Relaxed structures from a DFT study of Ni(tmeda)Cl2 adsorbed on Al/Ni-terminated NiAl(110) precovered with 12.2 Al per nm²

They can include metastable forms and reference structures, such as a clean host or a free molecule. Learned potentials proposed many of the starting structures, and made any amorphous part.

A slab (Al76C6Cl2H16N2Ni57), relaxed in rev-vdW-DF2 with the first 56 atoms held:
159
Lattice="14.112 0 0 -4.704 11.6418 0 0 0 27.5" pbc="T T F"
Ni 0 0 6
Ni 7.056 0 6
Al 4.704 0.832 6
Al 11.76 0.832 6
Ni 2.352 1.663 6
Ni 9.408 1.663 6
Al 0 2.495 6
Al 7.056 2.495 6
Ni 4.704 3.326 6
Ni 11.76 3.326 6
Al 2.352 4.158 6
Al 9.408 4.158 6
Ni 0 4.989 6
Ni 7.056 4.989 6
Al -2.352 5.821 6
Al 4.704 5.821 6
Ni 2.352 6.652 6
Ni 9.408 6.652 6
Al 0 7.484 6
Al 7.056 7.484 6
Ni -2.352 8.316 6
Ni 4.704 8.316 6
Al 2.352 9.147 6
Al 9.408 9.147 6
Ni 0 9.979 6
Ni 7.056 9.979 6
Al -2.352 10.81 6
Al 4.704 10.81 6
Ni 3.528 0 8.037
Ni 10.584 0 8.037
Al 1.176 0.832 8.037
Al 8.232 0.832 8.037
Ni 5.88 1.663 8.037
Ni 12.936 1.663 8.037
Al 3.528 2.495 8.037
Al 10.584 2.495 8.037
Ni 1.176 3.326 8.037
Ni 8.232 3.326 8.037
Al -1.176 4.158 8.037
Al 5.88 4.158 8.037
Ni 3.528 4.989 8.037
Ni 10.584 4.989 8.037
Al 1.176 5.821 8.037
Al 8.232 5.821 8.037
Ni -1.176 6.652 8.037
Ni 5.88 6.652 8.037
Al 3.528 7.484 8.037
Al 10.584 7.484 8.037
Ni 1.176 8.316 8.037
Ni 8.232 8.316 8.037
Al -1.176 9.147 8.037
Al 5.88 9.147 8.037
Ni -3.528 9.979 8.037
Ni 3.528 9.979 8.037
Al 1.176 10.81 8.037
Al 8.232 10.81 8.037
Ni 0.004 0 10.047
Ni 9.421 1.715 10.039
Ni 11.761 3.3 10.023
Ni -0.022 5.005 10.032
Ni 2.377 6.62 10.015
Ni 9.39 6.677 10.016
Ni 0.008 9.985 10.023
Al -2.337 10.818 10.033
Ni 2.352 11.603 10.024
Al 4.715 0.847 10.067
Al 11.748 0.82 10.112
Ni 2.363 1.689 10.058
Al 0.005 2.498 10.092
Al 7.037 2.483 10.061
Ni 4.693 3.345 10.088
Al 2.349 4.153 10.113
Al 9.432 4.192 10.116
Ni 7.052 4.97 10.059
Al 4.72 5.815 10.114
Al 11.737 5.814 10.117
Al 0.021 7.489 10.118
Al 7.032 7.467 10.091
Ni -2.334 8.294 10.061
Ni 4.697 8.309 10.061
Al 2.336 9.115 10.103
Al 9.409 9.145 10.051
Ni 7.049 9.954 10.071
Al 4.723 10.813 10.073
Al 8.255 0.811 11.974
Al -1.222 4.167 12.016
Al 1.177 5.835 12.013
Al 8.219 5.841 12.039
Al -1.129 9.143 12.046
Ni -3.493 9.998 12.018
Ni -1.173 11.634 12.044
Al 1.189 0.841 12.059
Al 10.553 2.525 12.127
Ni 8.193 3.31 12.065
Al 10.579 7.433 12.065
Al 3.508 7.468 12.066
Ni 8.254 8.339 12.088
Al 5.856 9.078 12.143
Ni 3.571 9.942 12.084
Al 1.202 10.822 12.086
Al 8.243 10.82 12.076
Ni 5.851 1.65 12.153
Ni 12.949 1.664 12.166
Al 3.538 2.522 12.156
Ni 1.167 3.286 12.238
Al 5.902 4.128 12.158
Ni 3.568 4.999 12.231
Ni -1.191 6.67 12.228
Ni 5.898 11.539 12.219
Ni 5.876 6.62 12.325
Ni 1.223 8.375 12.477
Ni 10.446 4.971 12.614
Al 9.565 9.121 14.068
Al -2.302 10.76 14.082
Al 4.706 0.847 14.211
Al 11.542 1.11 14.205
Al 7.291 1.862 14.191
Al 8.566 4.195 14.239
Al 2.095 4.578 14.217
Al 4.623 5.845 14.235
Al 7.239 7.359 14.239
Al 2.765 9.187 14.234
Al 4.346 11.321 14.233
Al -0.374 2.961 14.29
Al -1.866 5.233 14.364
Al 0.463 6.842 14.357
Al 14.026 0.195 14.523
Al -1.992 7.952 14.454
Al 0.154 9.669 14.547
Al 6.969 10.081 14.527
Al 2.173 1.89 14.576
Al 9.879 6.445 14.681
Cl 3.668 7.562 15.663
Cl 5.633 4.839 15.981
Ni 8.068 5.784 15.989
H 9.929 2.964 16.362
H 10.855 4.396 16.894
H 8.626 8.83 16.88
H 7.65 2.691 16.988
H 6.283 8.426 16.966
C 10.09 3.667 17.193
N 8.827 4.36 17.518
N 7.752 7.098 17.711
H 9.786 7.736 17.661
C 8.777 8.161 17.738
H 5.641 6.973 17.775
C 6.424 7.739 17.811
C 7.832 3.324 17.868
H 10.452 3.09 18.067
H 6.878 3.774 18.164
H 10.005 5.798 18.481
H 8.215 2.693 18.694
C 9.073 5.248 18.676
H 8.696 8.751 18.673
H 6.342 8.311 18.757
C 7.923 6.206 18.88
H 6.983 5.651 19.014
H 9.233 4.645 19.593
H 8.082 6.805 19.799

A slab (Al76C6Cl2H16N2Ni57, net moment 1 μB), relaxed in rev-vdW-DF2 with the first 56 atoms held:
159
Lattice="14.112 0 0 -4.704 11.6418 0 0 0 27.5" pbc="T T F"
Ni 0 0 6
Ni 7.056 0 6
Al 4.704 0.832 6
Al 11.76 0.832 6
Ni 2.352 1.663 6
Ni 9.408 1.663 6
Al 0 2.495 6
Al 7.056 2.495 6
Ni 4.704 3.326 6
Ni 11.76 3.326 6
Al 2.352 4.158 6
Al 9.408 4.158 6
Ni 0 4.989 6
Ni 7.056 4.989 6
Al -2.352 5.821 6
Al 4.704 5.821 6
Ni 2.352 6.652 6
Ni 9.408 6.652 6
Al 0 7.484 6
Al 7.056 7.484 6
Ni -2.352 8.316 6
Ni 4.704 8.316 6
Al 2.352 9.147 6
Al 9.408 9.147 6
Ni 0 9.979 6
Ni 7.056 9.979 6
Al -2.352 10.81 6
Al 4.704 10.81 6
Ni 3.528 0 8.037
Ni 10.584 0 8.037
Al 1.176 0.832 8.037
Al 8.232 0.832 8.037
Ni 5.88 1.663 8.037
Ni 12.936 1.663 8.037
Al 3.528 2.495 8.037
Al 10.584 2.495 8.037
Ni 1.176 3.326 8.037
Ni 8.232 3.326 8.037
Al -1.176 4.158 8.037
Al 5.88 4.158 8.037
Ni 3.528 4.989 8.037
Ni 10.584 4.989 8.037
Al 1.176 5.821 8.037
Al 8.232 5.821 8.037
Ni -1.176 6.652 8.037
Ni 5.88 6.652 8.037
Al 3.528 7.484 8.037
Al 10.584 7.484 8.037
Ni 1.176 8.316 8.037
Ni 8.232 8.316 8.037
Al -1.176 9.147 8.037
Al 5.88 9.147 8.037
Ni -3.528 9.979 8.037
Ni 3.528 9.979 8.037
Al 1.176 10.81 8.037
Al 8.232 10.81 8.037
Ni 14.101 0.007 10.038
Ni 9.395 1.702 10.002
Ni 11.761 3.323 10.014
Ni 0.001 4.994 10.016
Ni 2.36 6.62 10.009
Ni -2.343 8.312 10.035
Al 9.405 9.142 10.011
Ni 0.009 9.992 10.048
Ni 7.047 9.965 10.043
Al -2.347 10.821 10.015
Al 11.747 0.823 10.116
Al 4.725 0.859 10.085
Ni 2.369 1.68 10.06
Al 0.004 2.49 10.105
Al 7.034 2.498 10.104
Ni 4.706 3.352 10.111
Al 2.356 4.144 10.11
Al 9.403 4.175 10.106
Ni 7.047 4.966 10.11
Al -2.354 5.828 10.104
Al 4.719 5.819 10.109
Ni 9.392 6.639 10.06
Al 0.009 7.492 10.118
Al 7.032 7.458 10.083
Ni 4.698 8.332 10.056
Al 2.328 9.134 10.087
Al 4.728 10.828 10.086
Ni 2.355 11.629 10.053
Al 8.272 0.832 11.998
Al 10.591 2.481 11.996
Al -1.176 4.158 12.002
Al 1.168 5.831 12.009
Al 3.484 7.493 12.004
Ni 8.272 8.344 11.997
Al -1.172 9.148 12.046
Ni -3.531 9.982 11.975
Al 8.217 10.811 12.047
Ni -1.211 11.619 12.011
Al 1.174 0.84 12.056
Al 10.588 7.481 12.055
Al 5.85 9.129 12.113
Ni 3.526 9.989 12.06
Al 1.204 10.831 12.12
Al 3.547 2.513 12.171
Ni 1.196 3.294 12.25
Ni 8.185 3.324 12.177
Al 5.878 4.157 12.248
Ni 3.564 4.987 12.194
Ni 10.57 5.03 12.242
Al 8.212 5.8 12.162
Ni 12.948 1.635 12.256
Ni 5.869 1.663 12.272
Ni 5.888 6.65 12.274
Ni -1.188 6.68 12.27
Ni 1.154 8.386 12.349
Ni 5.886 11.569 12.38
Al 7.152 7.584 14.139
Al 9.452 9.197 14.054
Al -2.398 10.757 14.057
Al 4.62 0.738 14.175
Al 7.36 2.083 14.203
Al 9.628 3.712 14.172
Al 2.125 4.613 14.217
Al 4.401 6.254 14.191
Al 2.898 8.79 14.239
Al 11.268 1.443 14.348
Al -0.366 3.058 14.314
Al -1.986 5.247 14.319
Al 4.124 11.211 14.264
Al 0.501 6.888 14.359
Al 13.831 0.35 14.453
Al -2.073 7.957 14.453
Al 0.173 9.65 14.507
Al 6.865 10.311 14.504
Al 2.122 1.876 14.579
Al 9.631 6.424 14.568
Cl 6.459 2.813 16.183
Cl 5.166 5.835 16.307
H 10.056 3.731 17.095
H 7.406 7.91 17.102
H 9.025 2.278 17.164
Ni 7.022 4.809 17.296
H 8.956 7.166 17.541
C 9.492 3.067 17.765
C 8.004 7.535 17.943
H 5.439 7.472 18.353
H 10.191 2.606 18.49
N 8.451 3.841 18.47
H 9.818 5.419 18.565
N 7.268 6.446 18.621
H 8.201 8.367 18.649
H 7.288 2.111 18.76
C 9.103 4.923 19.239
C 6.01 7.004 19.162
C 7.715 2.919 19.364
H 5.405 6.197 19.597
C 8.073 5.91 19.744
H 6.893 3.44 19.87
H 6.229 7.762 19.938
H 8.399 2.489 20.122
H 9.683 4.505 20.087
H 8.566 6.734 20.296
H 7.385 5.417 20.445

A slab (Al76C6Cl2H16N2Ni57, net moment 1 μB), relaxed in rev-vdW-DF2 with the first 56 atoms held:
159
Lattice="14.112 0 0 -4.704 11.6418 0 0 0 27.5" pbc="T T F"
Ni 0 0 6
Ni 7.056 0 6
Al 4.704 0.832 6
Al 11.76 0.832 6
Ni 2.352 1.663 6
Ni 9.408 1.663 6
Al 0 2.495 6
Al 7.056 2.495 6
Ni 4.704 3.326 6
Ni 11.76 3.326 6
Al 2.352 4.158 6
Al 9.408 4.158 6
Ni 0 4.989 6
Ni 7.056 4.989 6
Al -2.352 5.821 6
Al 4.704 5.821 6
Ni 2.352 6.652 6
Ni 9.408 6.652 6
Al 0 7.484 6
Al 7.056 7.484 6
Ni -2.352 8.316 6
Ni 4.704 8.316 6
Al 2.352 9.147 6
Al 9.408 9.147 6
Ni 0 9.979 6
Ni 7.056 9.979 6
Al -2.352 10.81 6
Al 4.704 10.81 6
Ni 3.528 0 8.037
Ni 10.584 0 8.037
Al 1.176 0.832 8.037
Al 8.232 0.832 8.037
Ni 5.88 1.663 8.037
Ni 12.936 1.663 8.037
Al 3.528 2.495 8.037
Al 10.584 2.495 8.037
Ni 1.176 3.326 8.037
Ni 8.232 3.326 8.037
Al -1.176 4.158 8.037
Al 5.88 4.158 8.037
Ni 3.528 4.989 8.037
Ni 10.584 4.989 8.037
Al 1.176 5.821 8.037
Al 8.232 5.821 8.037
Ni -1.176 6.652 8.037
Ni 5.88 6.652 8.037
Al 3.528 7.484 8.037
Al 10.584 7.484 8.037
Ni 1.176 8.316 8.037
Ni 8.232 8.316 8.037
Al -1.176 9.147 8.037
Al 5.88 9.147 8.037
Ni -3.528 9.979 8.037
Ni 3.528 9.979 8.037
Al 1.176 10.81 8.037
Al 8.232 10.81 8.037
Ni 14.105 0.005 10.034
Ni 9.401 1.694 10.01
Ni 11.76 3.322 10.017
Ni -0.002 4.994 10.014
Ni 2.365 6.611 10
Ni -2.339 8.309 10.04
Al 9.403 9.136 10.016
Ni 0.008 9.993 10.042
Ni 7.047 9.966 10.049
Al -2.349 10.815 10.01
Al 11.752 0.825 10.118
Al 4.729 0.858 10.083
Ni 2.369 1.676 10.06
Al 0.003 2.488 10.105
Al 7.042 2.495 10.109
Ni 4.713 3.348 10.109
Al 2.357 4.139 10.106
Al 9.405 4.172 10.11
Ni 7.054 4.963 10.111
Al 4.726 5.817 10.103
Al 11.755 5.826 10.106
Ni 9.391 6.636 10.059
Al 0.013 7.493 10.117
Al 7.036 7.457 10.084
Ni 4.701 8.327 10.053
Al 2.327 9.128 10.087
Al 4.728 10.822 10.086
Ni 2.358 11.624 10.057
Al 8.276 0.819 12.005
Al 10.592 2.486 12.011
Al -1.175 4.159 12.003
Al 1.168 5.837 11.996
Al 3.487 7.481 11.996
Ni 8.265 8.338 12.012
Al -1.158 9.147 12.049
Ni -3.526 9.975 11.975
Al 8.23 10.81 12.046
Ni -1.216 11.612 11.993
Al 1.174 0.836 12.055
Al 10.586 7.476 12.056
Al 5.851 9.126 12.119
Ni 3.531 9.963 12.06
Al 1.207 10.828 12.115
Al 3.55 2.515 12.162
Ni 1.193 3.287 12.246
Ni 8.195 3.329 12.19
Al 5.881 4.158 12.246
Ni 3.572 4.991 12.175
Al 8.213 5.803 12.169
Ni 12.951 1.637 12.27
Ni 5.876 1.664 12.276
Ni 10.562 5.021 12.256
Ni -1.19 6.681 12.257
Ni 5.893 6.652 12.265
Ni 5.905 11.572 12.339
Ni 1.174 8.39 12.393
Al 4.606 0.735 14.139
Al 9.453 9.2 14.057
Al -2.397 10.762 14.052
Al 7.372 2.062 14.189
Al 9.632 3.699 14.223
Al 2.129 4.611 14.175
Al 4.41 6.226 14.199
Al 7.136 7.575 14.176
Al 4.17 11.16 14.235
Al -0.366 3.068 14.321
Al -1.986 5.257 14.316
Al 0.487 6.873 14.35
Al 2.942 8.739 14.269
Al 11.261 1.424 14.356
Al 13.838 0.358 14.454
Al -2.074 7.967 14.455
Al 0.192 9.65 14.508
Al 6.887 10.306 14.506
Al 2.133 1.901 14.567
Al 9.635 6.438 14.577
Cl 5.31 5.402 16.139
Cl 6.533 2.364 16.3
H 4.032 0.314 17.055
H 1.676 4.642 17.116
Ni 4.659 3.408 17.239
H 2.781 6.04 17.159
H 2.558 1.177 17.541
C 2.29 5.275 17.771
C 3.493 0.737 17.913
H 6.067 0.603 18.229
N 3.309 4.448 18.449
H 1.635 5.771 18.516
N 4.333 1.768 18.559
H 1.857 2.951 18.596
H -1.448 11.567 18.63
H 4.568 6.117 18.705
C 5.563 1.113 19.056
C 2.623 3.405 19.242
C 4.116 5.331 19.321
H 6.243 1.868 19.471
C 3.612 2.359 19.711
H 5.312 0.372 19.84
H 4.924 4.768 19.805
H 2.1 3.855 20.11
H 3.476 5.795 20.098
H 3.093 1.57 20.289
H 4.359 2.812 20.379

A slab (Al76C6Cl2H16N2Ni57), relaxed in rev-vdW-DF2 with the first 56 atoms held:
159
Lattice="14.112 0 0 -4.704 11.6418 0 0 0 27.5" pbc="T T F"
Ni 0 0 6
Ni 7.056 0 6
Al 4.704 0.832 6
Al 11.76 0.832 6
Ni 2.352 1.663 6
Ni 9.408 1.663 6
Al 0 2.495 6
Al 7.056 2.495 6
Ni 4.704 3.326 6
Ni 11.76 3.326 6
Al 2.352 4.158 6
Al 9.408 4.158 6
Ni 0 4.989 6
Ni 7.056 4.989 6
Al -2.352 5.821 6
Al 4.704 5.821 6
Ni 2.352 6.652 6
Ni 9.408 6.652 6
Al 0 7.484 6
Al 7.056 7.484 6
Ni -2.352 8.316 6
Ni 4.704 8.316 6
Al 2.352 9.147 6
Al 9.408 9.147 6
Ni 0 9.979 6
Ni 7.056 9.979 6
Al -2.352 10.81 6
Al 4.704 10.81 6
Ni 3.528 0 8.037
Ni 10.584 0 8.037
Al 1.176 0.832 8.037
Al 8.232 0.832 8.037
Ni 5.88 1.663 8.037
Ni 12.936 1.663 8.037
Al 3.528 2.495 8.037
Al 10.584 2.495 8.037
Ni 1.176 3.326 8.037
Ni 8.232 3.326 8.037
Al -1.176 4.158 8.037
Al 5.88 4.158 8.037
Ni 3.528 4.989 8.037
Ni 10.584 4.989 8.037
Al 1.176 5.821 8.037
Al 8.232 5.821 8.037
Ni -1.176 6.652 8.037
Ni 5.88 6.652 8.037
Al 3.528 7.484 8.037
Al 10.584 7.484 8.037
Ni 1.176 8.316 8.037
Ni 8.232 8.316 8.037
Al -1.176 9.147 8.037
Al 5.88 9.147 8.037
Ni -3.528 9.979 8.037
Ni 3.528 9.979 8.037
Al 1.176 10.81 8.037
Al 8.232 10.81 8.037
Ni 0.005 0.009 10.042
Ni 9.416 1.726 10.04
Ni 11.753 3.301 10.026
Ni -0.03 4.996 10.032
Ni 2.361 6.608 10.013
Ni 9.396 6.668 10.029
Al 9.406 9.146 10.041
Ni 0.016 9.991 10.044
Al -2.343 10.812 10.011
Al 11.743 0.83 10.121
Al 4.731 0.855 10.071
Ni 2.376 1.678 10.062
Al 0.003 2.497 10.103
Al 7.038 2.49 10.079
Ni 4.702 3.342 10.104
Al 2.344 4.139 10.103
Al 9.425 4.191 10.129
Ni 7.056 4.968 10.068
Al 4.725 5.812 10.089
Al 11.736 5.817 10.121
Al 0.014 7.489 10.117
Al 7.042 7.471 10.076
Ni -2.34 8.3 10.058
Ni 4.708 8.315 10.06
Al 2.334 9.118 10.083
Ni 7.051 9.969 10.064
Al 4.724 10.819 10.067
Ni 2.346 11.612 10.051
Al 8.27 0.795 11.975
Al -1.228 4.167 12.019
Al 1.165 5.813 12.011
Al 3.5 7.457 12.007
Al -1.138 9.146 12.048
Ni -3.498 10.008 12
Ni -1.191 11.623 11.981
Al 1.187 0.847 12.054
Al 10.547 2.538 12.13
Ni 8.167 3.318 12.121
Ni 3.569 4.977 12.142
Al 8.214 5.844 12.06
Al 10.582 7.459 12.073
Ni 8.246 8.354 12.072
Al 5.847 9.097 12.121
Ni 3.55 9.939 12.052
Al 1.228 10.815 12.139
Al 8.244 10.834 12.053
Ni 5.895 1.644 12.217
Ni 12.941 1.668 12.199
Al 3.556 2.523 12.175
Al 5.878 4.154 12.212
Ni 5.893 6.648 12.236
Ni -1.192 6.673 12.226
Ni 5.89 11.539 12.248
Ni 1.169 3.284 12.268
Ni 1.207 8.361 12.358
Ni 10.455 5.006 12.596
Al 4.622 0.753 14.131
Al 9.552 9.181 14.053
Al -2.304 10.763 14.085
Al 7.492 1.892 14.22
Al 2.161 4.603 14.205
Al 4.453 6.135 14.181
Al 7.208 7.412 14.197
Al 4.265 11.141 14.208
Al 11.421 1.178 14.261
Al -0.424 3.003 14.318
Al 8.693 4.249 14.293
Al 2.982 8.738 14.281
Al -1.878 5.275 14.356
Al 0.559 6.862 14.363
Al 13.954 0.265 14.469
Al 2.086 1.904 14.539
Al -1.938 7.975 14.456
Al 0.268 9.613 14.486
Al 6.958 10.144 14.466
Al 9.884 6.547 14.692
Cl 5.846 1.571 15.939
Cl 5.571 5.184 15.941
Ni 8.045 5.941 15.978
H 10.169 3.412 16.602
H 6.109 8.652 16.768
H 8.441 9.089 16.843
H 7.937 2.874 17.046
H 10.883 4.935 17.198
C 10.173 4.131 17.435
N 8.819 4.691 17.622
H 5.428 7.237 17.611
N 7.544 7.356 17.637
C 6.213 8.001 17.647
H 9.577 8.004 17.662
C 8.564 8.422 17.706
C 7.904 3.564 17.896
H 6.871 3.912 18.012
H 10.505 3.603 18.351
H 6.093 8.614 18.562
H 8.446 9.014 18.636
H 9.767 6.22 18.699
H 8.22 3.025 18.811
C 8.858 5.608 18.784
C 7.631 6.486 18.83
H 6.719 5.872 18.858
H 8.945 5.027 19.725
H 7.641 7.102 19.753
